Relaxed structures: amorphous Ge11Sb9Si5Se75

A learned potential made each cell by melting and quenching, and DFT then relaxed it at 0 K.

A cell of the glass, with its volume free (Ge11Sb8Se73Si5), relaxed in r2SCAN+rVV10:
97
Lattice="14.4632 0 0 0 14.4632 0 0 0 14.4632" pbc="T T T"
Se 0.971 13.195 0.295
Sb 8.8 10.537 0.42
Se 3.45 1.749 0.488
Se 11.552 3.79 0.51
Se 1.702 5.135 0.455
Se 10.462 1.72 0.799
Se 5.266 6.126 0.877
Se 10.699 8.887 1.12
Si 1.994 0.318 1.564
Sb 2.576 11.589 1.605
Si 2.156 3.213 1.661
Se 6.725 2.615 1.831
Ge 3.221 6.052 2.073
Se 0.414 1.86 2.198
Se 11.076 12.511 2.157
Se 6.993 10.55 2.32
Se 6.704 7.188 2.395
Se 13.935 10.48 2.443
Si 11.66 10.304 2.604
Se 8.506 3.951 2.686
Sb 0.113 7.953 2.798
Se 2.731 8.19 2.974
Se 8.142 14.143 3.003
Se 2.959 13.634 3.25
Se 11.536 6.386 3.347
Se 13.474 4.999 3.435
Se 6.234 1.08 3.464
Se 3.068 4.185 3.536
Se 7.83 12.05 3.947
Se 7.372 5.539 3.954
Se 11.971 1.925 4.183
Se 10.883 9.823 4.722
Si 12.011 7.851 5.088
Se 13.278 3.58 5.243
Se 14.249 8.096 5.38
Sb 4.587 6.865 5.752
Se 3.023 10.488 5.797
Se 5.169 9.452 5.856
Se 0.109 11.655 5.92
Se 10.362 13.655 5.919
Se 14.319 13.997 5.941
Ge 10.54 1.584 6.037
Se 8.714 3.085 6.086
Se 4.67 2.829 6.427
Se 11.107 6.688 6.822
Se 6.398 14.049 6.785
Se 6.491 6.012 7.304
Se 9.111 11.283 7.258
Ge 12.338 13.922 7.266
Se 2.615 6.949 7.383
Se 8.156 9.119 7.583
Ge 6.078 1.649 7.911
Se 1.466 2.16 8.007
Se 11.825 1.656 8.054
Sb 3.002 9.43 8.198
Se 8.142 2.785 8.335
Ge 0.226 11.561 8.305
Ge 7.591 12.745 8.376
Se 11.689 8.139 8.61
Sb 3.512 3.642 8.674
Se 12.546 12.33 9.006
Se 0.492 9.38 9.053
Se 2.147 12.826 9.101
Si 9.538 8.449 9.303
Se 6.018 11.251 9.354
Sb 6.258 7.239 9.588
Se 13.382 4.606 9.811
Se 4.889 1.793 9.949
Ge 0.291 2.653 9.975
Se 8.699 6.471 10.066
Se 8.381 14.289 10.086
Se 13.677 0.673 10.793
Se 5.233 12.934 10.819
Se 1.777 6.976 10.889
Se 9.665 10.067 10.915
Se 5.235 5.519 11.344
Se 1.67 12.95 11.406
Se 10.225 2.542 11.499
Se 4.166 9.502 11.51
Ge 0.306 5.268 11.599
Se 1.74 3.341 11.749
Se 7.46 9.686 11.758
Se 6.743 3.825 11.942
Se 7.241 13.347 11.936
Se 11.335 6.393 12.277
Ge 2.921 11.228 12.607
Se 10.582 13.237 12.819
Se 13.573 1.337 13.039
Ge 10.254 4.381 13.043
Ge 11.195 1.078 13.101
Sb 2.862 7.865 13.051
Se 13.37 6.121 13.409
Se 7.998 4.729 13.743
Se 1.241 9.845 13.661
Se 7.735 8.458 13.752
Se 4.449 11.975 14.284
Se 12.115 12.537 14.455

A cell of the glass, with its volume free (Ge11Sb10Se76Si5), relaxed in r2SCAN+rVV10:
102
Lattice="14.6579 0 0 0 14.6579 0 0 0 14.6579" pbc="T T T"
Ge 13.269 10.817 0.032
Se 13.761 0.475 0.125
Se 10.803 1.671 0.166
Se 4.23 8.02 0.178
Se 3.771 11.631 0.179
Si 5.381 10.008 0.411
Se 11.457 9.35 0.476
Se 7.222 13.736 0.636
Se 0.817 13.511 0.663
Se 12.623 7.346 1.104
Se 8.927 5.056 1.156
Sb 6.008 1.959 1.279
Sb 8.144 11.417 1.347
Se 4.492 4.102 1.477
Se 14.498 4.833 1.469
Se 10.584 14.371 1.466
Sb 7.796 7.351 1.729
Se 13.984 12.19 1.86
Se 6.15 10.249 2.558
Se 1.537 1.96 2.843
Se 1.906 7.668 2.995
Se 11.394 4.007 3.149
Se 9.824 8.142 3.28
Ge 3.651 2.934 3.374
Se 1.245 5.486 3.352
Se 2.566 13.065 3.374
Ge 10.366 0.701 3.633
Se 5.988 6.746 3.554
Se 5.255 1.203 3.681
Se 9.392 2.867 3.716
Se 11.502 11.429 4.202
Se 0.455 9.032 4.299
Se 12.634 0.822 4.353
Se 1.538 0.331 4.494
Se 8.612 14.035 4.587
Se 12.714 3.151 4.882
Se 9.572 6.705 5.051
Se 3.292 11.807 5.138
Sb 6.391 3.959 5.25
Se 3.785 4.202 5.362
Se 8.324 10.603 5.37
Si 9.827 12.354 5.501
Sb 7.147 7.669 5.67
Se 13.342 11.448 5.688
Se 5.216 13.062 5.881
Se 12.921 6.303 6.05
Sb 0.641 7.215 6.211
Ge 6.487 11.264 6.754
Se 6.641 1.907 6.884
Se 5.339 9.233 7.018
Se 1.058 2.746 7.227
Se 6.677 5.701 7.213
Se 0.884 13.523 7.291
Se 10.531 12.929 7.542
Se 9.879 4.277 7.677
Se 10.767 9.118 7.701
Ge 12.049 11.094 7.686
Se 14.414 0.831 7.844
Se 11.773 2.91 8.031
Se 0.053 8.562 8.377
Ge 8.111 2.816 8.458
Se 3.183 5.457 8.567
Sb 12.47 7.299 8.562
Se 3.989 0.497 8.759
Se 7.019 12.347 8.788
Se 3.278 11.293 9.004
Si 2.029 3.543 9.15
Ge 2.345 13.459 9.192
Se 9.013 0.958 9.598
Se 13.338 11.691 9.552
Se 8.185 10.636 9.921
Se 6.791 4.089 9.964
Ge 11.005 2.132 10.142
Se 3.285 2.05 10.373
Si 2.599 5.917 10.742
Se 0.809 4.498 10.873
Se 12.239 0.375 11.125
Sb 0.03 1.301 11.062
Ge 11.828 10.846 11.21
Se 11.867 8.552 11.316
Se 9.605 11.824 11.338
Se 1.166 13.605 11.258
Se 5.425 9.114 11.375
Se 10.7 4.11 11.462
Se 1.972 7.988 11.486
Sb 3.72 11.165 11.587
Ge 8.354 4.219 11.727
Se 5.453 13.094 11.771
Se 4.353 5.533 12.179
Se 7.964 6.41 12.555
Si 4.045 7.766 12.557
Se 9.456 1.054 13.023
Se 12.434 12.307 13.049
Se 7.547 2.379 13.071
Sb 13.961 7.397 13.493
Se 0.306 2.04 13.588
Se 7.27 10.26 13.823
Se 0.533 9.631 14.044
Se 9.787 6.403 14.064
Ge 5.183 13.441 14.108
Se 1.139 5.705 14.417
Se 4.114 0.852 14.48

A cell of the glass, with its volume free (Ge11Sb8Se74Si5), relaxed in r2SCAN+rVV10:
98
Lattice="14.4298 0 0 0 14.4298 0 0 0 14.4298" pbc="T T T"
Se 5.666 7.556 0.001
Si 0.592 4.825 0.138
Se 8.095 10.371 0.117
Se 8.931 13.907 0.102
Se 7.696 3.314 0.242
Sb 4.181 4.437 0.153
Se 2.285 6.272 0.709
Ge 12.306 4.04 0.852
Ge 0.173 12.538 0.863
Se 5.269 0.536 0.972
Sb 9.746 1.789 1.163
Si 7.174 8.704 1.328
Se 12.877 10.948 1.291
Se 8.929 7.275 1.625
Se 2.323 12.159 1.783
Se 13.741 0.055 1.871
Ge 6.33 2.461 1.952
Se 14.389 3.718 2.006
Se 10.579 4.467 2.323
Se 9.49 13.106 2.254
Se 4.863 4.156 2.66
Se 5.396 13.434 2.762
Se 12.267 7.135 3.09
Se 6.225 9.611 3.21
Se 1.52 6.691 3.444
Si 10.142 7.856 3.522
Ge 7.616 13.848 3.471
Se 2.806 8.563 3.696
Se 7.575 1.803 3.892
Se 1.631 12.359 4.032
Si 14.422 13.973 3.971
Se 5.062 7.781 4.097
Sb 13.09 9.367 4.184
Se 10.505 9.971 4.325
Se 0.18 1.67 4.849
Se 8.488 4.826 5.007
Se 10.744 1.576 5.113
Sb 11.011 4.187 5.342
Se 9.131 7.07 5.435
Se 7.783 12.616 5.456
Se 12.971 13.017 5.455
Se 3.105 3.977 5.84
Ge 12.736 0.863 6.146
Se 0.837 6.742 6.208
Sb 5.343 1.186 6.28
Se 4.763 11.239 6.308
Se 13.66 8.437 6.626
Se 6.183 9.521 6.849
Se 14.002 4.911 6.992
Se 7.43 14.273 7.107
Se 3.022 0.276 7.371
Sb 1.393 2.842 7.487
Se 6.327 3.07 7.708
Ge 4.324 4.326 7.847
Se 10.343 12.96 7.893
Se 10.813 3.47 7.981
Se 4.789 6.63 8.007
Se 3.186 11.566 8.115
Sb 9.832 9.073 8.382
Se 7.69 10.559 8.413
Se 11.625 11.086 8.447
Se 13.007 1.172 8.528
Se 2.788 9.293 8.558
Se 8.25 6.217 8.847
Se 14.353 13.664 8.954
Ge 10.363 5.237 9.449
Se 12.158 6.879 9.499
Se 1.997 0.022 9.566
Se 2.869 3.611 9.551
Se 8.718 1.417 9.758
Ge 9.62 13.685 10.073
Se 6.001 12.588 10.186
Se 14.422 10.192 10.343
Ge 4.514 6.703 10.385
Se 5.791 8.725 10.82
Ge 2.118 9.227 10.832
Se 2.21 6.846 11.031
Se 9.565 9.034 11.027
Se 8.106 12.225 11.227
Se 5.374 1.561 11.322
Se 5.623 4.89 11.347
Sb 7.949 6.411 11.458
Se 11.599 7.905 11.527
Se 11.436 13.967 11.594
Se 9.885 4.589 11.659
Se 7.641 1.742 11.839
Se 4.818 13.762 11.815
Ge 13.508 11.026 12.369
Se 11.279 11.831 12.541
Se 3.032 10.172 12.845
Se 1.307 3.428 12.913
Si 5.133 9.263 12.951
Se 0.511 12.842 12.989
Se 13.121 5.807 13.831
Se 6.021 11.195 13.768
Se 11.648 2.234 13.885
Se 13.451 9.359 14.086
Se 2.764 2.252 14.391

A cell of the glass, with its volume free (Ge11Sb10Se76Si5), relaxed in r2SCAN+rVV10:
102
Lattice="14.6458 0 0 0 14.6458 0 0 0 14.6458" pbc="T T T"
Se 7.823 7.451 0.149
Se 3.65 3.476 0.453
Se 7.61 3.859 0.501
Ge 0.129 7.415 0.753
Si 2.034 9.728 0.807
Se 7.634 11.178 0.893
Se 12.818 13.024 1.43
Se 4.696 14.065 1.385
Se 0.213 5.202 1.597
Ge 3.044 12.378 1.574
Se 11.271 4.645 1.675
Ge 12.065 2.429 1.765
Se 14.351 1.696 1.92
Se 11.241 9.407 1.85
Se 4.008 10.214 1.859
Ge 2.524 4.882 2.022
Se 3.83 6.839 2.243
Se 0.354 9.177 2.282
Se 3.534 1.038 2.665
Ge 11.583 11.558 2.85
Se 9.656 12.796 3.233
Ge 13.203 14.581 3.163
Se 7.627 0.94 3.439
Se 1.544 12.916 3.362
Se 6.119 4.567 3.648
Se 11.347 1.382 3.77
Se 7.993 8.514 3.823
Se 10.431 8.524 3.859
Se 2.516 3.905 4.166
Sb 8.271 5.999 4.434
Se 6.13 12.218 4.529
Se 3.059 14.311 4.516
Se 13.083 11.242 4.715
Sb 3.928 6.181 4.761
Se 11.639 5.105 5.138
Se 5.252 8.616 5.055
Si 6.867 14.26 5.174
Sb 7.236 2.74 5.251
Se 1.46 6.92 5.295
Sb 8.529 11.506 5.345
Se 13.218 13.484 5.334
Sb 13.123 3.025 5.794
Se 1.729 9.172 5.883
Se 5.37 1.123 6.09
Se 8.482 13.743 6.71
Se 1.679 2 6.918
Se 7.305 6.1 6.859
Se 12.775 8.235 6.859
Si 6.312 8.211 7.029
Se 11.61 1.448 7.136
Si 12.202 6.038 7.133
Se 4.487 4.432 7.273
Ge 0.301 8.817 7.735
Se 7.771 9.713 7.784
Se 2.266 4.055 7.912
Se 13.656 4.543 8.036
Se 2.242 0.225 8.335
Se 9.552 4.154 8.502
Se 10.451 6.344 8.573
Se 4.668 7.925 8.575
Se 14.524 10.884 8.819
Se 6.353 1.421 9.36
Sb 11.619 2.805 9.368
Se 1.304 7.419 9.356
Se 6.156 13.72 9.386
Se 5.618 4.634 9.514
Se 13.101 13.89 9.663
Se 10.938 9.535 9.846
Ge 0.608 0.19 10.067
Se 6.457 10.686 10.204
Se 9.899 0.708 10.298
Si 5.996 8.444 10.39
Ge 13.202 9.794 10.465
Se 7.965 7.332 10.665
Se 0.219 2.403 10.801
Se 4.308 3.323 10.821
Se 14.138 7.56 10.839
Sb 7.793 1.961 11.473
Se 11.842 5.591 11.479
Se 1.632 13.375 11.603
Ge 5.339 13.602 11.611
Se 2.8 4.921 11.907
Sb 11.882 14.433 11.888
Se 5.052 11.34 12.149
Se 4.788 7.858 12.194
Se 3.381 0.14 12.295
Se 9.181 12.102 12.284
Se 9.742 4.672 12.398
Sb 10.496 9.873 12.41
Se 13.321 1.898 12.544
Se 12.973 10.879 12.556
Sb 6.85 6.171 12.783
Se 6.878 0.147 13.03
Se 13.244 5.243 13.296
Se 2.042 3.312 13.388
Se 1.949 7.967 13.982
Se 6.997 9.617 14.018
Se 12.656 7.315 14.361
Se 1.584 11.728 14.451
Se 10.781 1.513 14.613
Ge 9.811 3.754 14.624
Se 9.591 12.322 14.577

A cell of the glass, with its volume free (Ge11Sb8Se74Si5), relaxed in r2SCAN+rVV10:
98
Lattice="14.4754 0 0 0 14.4754 0 0 0 14.4754" pbc="T T T"
Si 7.378 11.797 0.064
Se 13.086 2.931 0.572
Sb 0.312 9.827 0.648
Sb 3.704 11.816 0.557
Se 12.752 6.794 0.904
Se 12.279 9.102 0.928
Se 4.854 14.133 0.901
Se 10.027 0.995 1.039
Se 8.674 10.104 0.952
Se 12.044 12.257 0.994
Sb 5.774 4.55 1.778
Se 6.788 13.158 1.826
Se 8.777 6.432 1.85
Se 1.484 8.233 2.324
Se 0.913 11.872 2.312
Se 3.634 3.276 2.615
Sb 11.21 5.693 2.687
Se 5.223 6.939 2.794
Se 10.566 11.88 2.849
Se 4.508 10.724 2.942
Se 7.829 10.011 3.16
Ge 7.42 7.649 3.342
Ge 2.259 10.218 3.391
Se 7.1 3.166 3.595
Se 14.438 5.301 3.965
Ge 5.022 2.209 4.205
Se 12.676 1.959 4.325
Se 4.836 14.288 4.313
Se 10.579 2.939 4.609
Se 11.249 7.296 4.733
Se 11.713 12.59 4.708
Se 13.035 10.642 5.023
Se 0.8 13.878 5.029
Se 8.218 13.996 4.967
Se 13.61 7.068 5.225
Se 14.324 3.341 5.334
Se 7.999 7.1 5.577
Se 2.073 10.09 5.788
Se 3.828 4.867 6.019
Ge 0.391 11.724 6.035
Se 5.609 10.262 6.21
Se 6.124 14.009 6.232
Se 4.123 2.608 6.402
Ge 9.796 2.142 6.747
Se 7.859 3.525 6.797
Ge 7.559 9.073 6.824
Se 9.627 14.269 6.788
Se 9.518 10.388 6.893
Se 0.647 0.675 7.032
Sb 12.004 4.815 7.359
Se 3.651 7.691 7.608
Se 5.149 5.912 7.713
Se 3.808 13.252 7.944
Se 13.295 14.058 7.988
Se 0.036 12.073 8.364
Se 11.342 2.534 8.462
Se 10.17 6.371 8.491
Se 1.748 6.613 8.583
Sb 5.102 11.052 8.728
Se 12.688 8.937 9.004
Se 7.285 3.462 9.112
Se 6.939 8.421 9.078
Ge 9.051 11.065 9.118
Se 7.169 12.479 9.311
Sb 4.041 0.889 9.526
Se 6.906 1.251 9.496
Se 13.415 5.236 9.54
Si 11.915 6.944 9.831
Se 1.993 9.987 10.012
Se 10.758 12.43 10.023
Se 8.804 9.064 10.387
Si 2.186 7.755 10.511
Se 1.393 0.49 10.558
Ge 14.261 9.385 10.71
Se 2.622 3.81 11.062
Se 4.276 7.534 11.398
Sb 9.735 5.005 11.631
Se 4.766 0.208 11.893
Se 11.083 1.825 11.95
Se 11.205 10.975 11.855
Se 11.262 7.077 12.017
Se 0.448 7.455 11.994
Se 13.513 11.218 12.016
Se 6.247 4.339 12.231
Ge 4.077 5.313 12.186
Se 7.555 6.335 12.166
Si 2.548 0.049 12.404
Se 12.294 14.383 12.55
Se 8.647 12.848 12.972
Se 1.923 12.451 13.051
Se 13.97 4.136 13.204
Ge 1.773 3.447 13.274
Se 5.603 11.007 13.38
Si 11.016 2.507 14.124
Ge 10.652 13.629 14.127
Se 9.614 4.268 14.153
Se 2.009 1.313 14.266
Se 3.001 5.256 14.321

A cell of the glass, with its volume free (Ge11Sb10Se76Si5), relaxed in r2SCAN+rVV10:
102
Lattice="14.6306 0 0 0 14.6306 0 0 0 14.6306" pbc="T T T"
Se 7.55 1.222 0.178
Se 1.94 9.632 0.404
Se 6.988 10.397 0.808
Ge 11.983 7.867 0.866
Se 2.362 13.556 1.025
Se 12.432 5.518 1.052
Se 8.843 3.974 1.395
Se 9.715 7.896 1.582
Sb 6.498 4.966 1.933
Ge 10.31 5.675 2.119
Se 8.095 0.484 2.387
Se 13.337 9.06 2.437
Se 12.057 11.05 2.423
Se 0.742 2.603 2.477
Se 10.264 1.381 2.645
Se 4.211 1.557 2.553
Se 11.752 14.212 2.673
Se 2.945 3.438 2.962
Se 3.326 11.636 3.066
Se 3.123 7.931 3.39
Se 14.165 4.222 3.609
Se 7.208 6.84 3.644
Se 1.938 9.884 3.912
Se 10.639 5.328 4.443
Se 6.94 11.745 4.486
Se 4.282 0.307 4.596
Se 2.594 13.348 4.577
Ge 11.562 11.358 4.743
Se 10.657 13.542 4.8
Se 7.479 3.33 4.999
Si 8.425 5.432 4.963
Se 3.538 6.87 5.427
Se 10.216 9.613 5.648
Se 14.385 0.558 5.844
Sb 0.783 6.682 5.8
Se 13.738 11.317 5.779
Se 0.222 4.119 5.883
Sb 6.987 13.962 5.953
Ge 8.352 10.937 6.209
Se 11.061 2.301 6.41
Se 12.691 7.456 6.803
Sb 4.843 10.711 6.902
Ge 6.206 3.561 7.017
Se 3.805 3.784 6.994
Si 14.066 13.228 7
Se 8.7 6.266 7.071
Se 9.125 12.955 7.215
Si 12.801 1.243 7.342
Se 7.091 9.65 7.748
Se 5.216 13.174 7.653
Se 6.559 5.74 7.921
Sb 1.374 10.142 7.867
Se 3.064 1.767 7.953
Sb 11.552 4.363 8.041
Se 1.325 12.763 8.153
Se 6.803 1.714 8.343
Se 1.398 6.809 8.313
Se 12.337 13.891 8.356
Se 13.675 2.846 8.831
Ge 13.814 7.615 8.793
Se 3.653 10.09 9.154
Se 9.809 3.274 9.634
Sb 10.161 10.666 9.617
Se 14.16 9.798 9.689
Sb 4.707 2.112 9.937
Se 12.987 6.147 10.515
Se 9.576 8.324 10.731
Se 8.205 11.909 10.815
Se 4.705 14.284 10.755
Sb 8.671 5.195 10.927
Se 1.741 4.148 10.979
Se 13.983 0.047 11.21
Se 4.824 6.04 11.267
Se 11.811 11.7 11.308
Sb 12.867 2.38 11.526
Se 1.472 7.724 11.74
Se 9.93 0.587 11.833
Ge 11.378 7.308 11.877
Se 2.196 11.63 12.036
Si 2.703 5.868 12.146
Ge 9.911 12.833 12.156
Se 7.28 3.401 12.26
Se 5.087 9.164 12.512
Se 0.287 3.496 12.744
Ge 2.748 9.435 12.802
Se 10.367 5.436 12.904
Se 4.625 0.001 13.076
Si 5.772 4.92 13.056
Se 12.515 8.784 13.381
Ge 14.189 14.56 13.541
Se 5.482 11.116 13.797
Se 6.774 13.873 13.77
Se 4.197 3.554 14.016
Se 1.773 0.626 14.056
Se 10.294 1.199 14.065
Ge 1.439 11.835 14.29
Se 13.732 12.397 14.35
Se 12.79 1.691 14.375
Se 2.763 5.413 14.389
Se 9.065 10.352 14.369
Se 6.479 6.548 14.483
Se 9.797 12.598 14.539
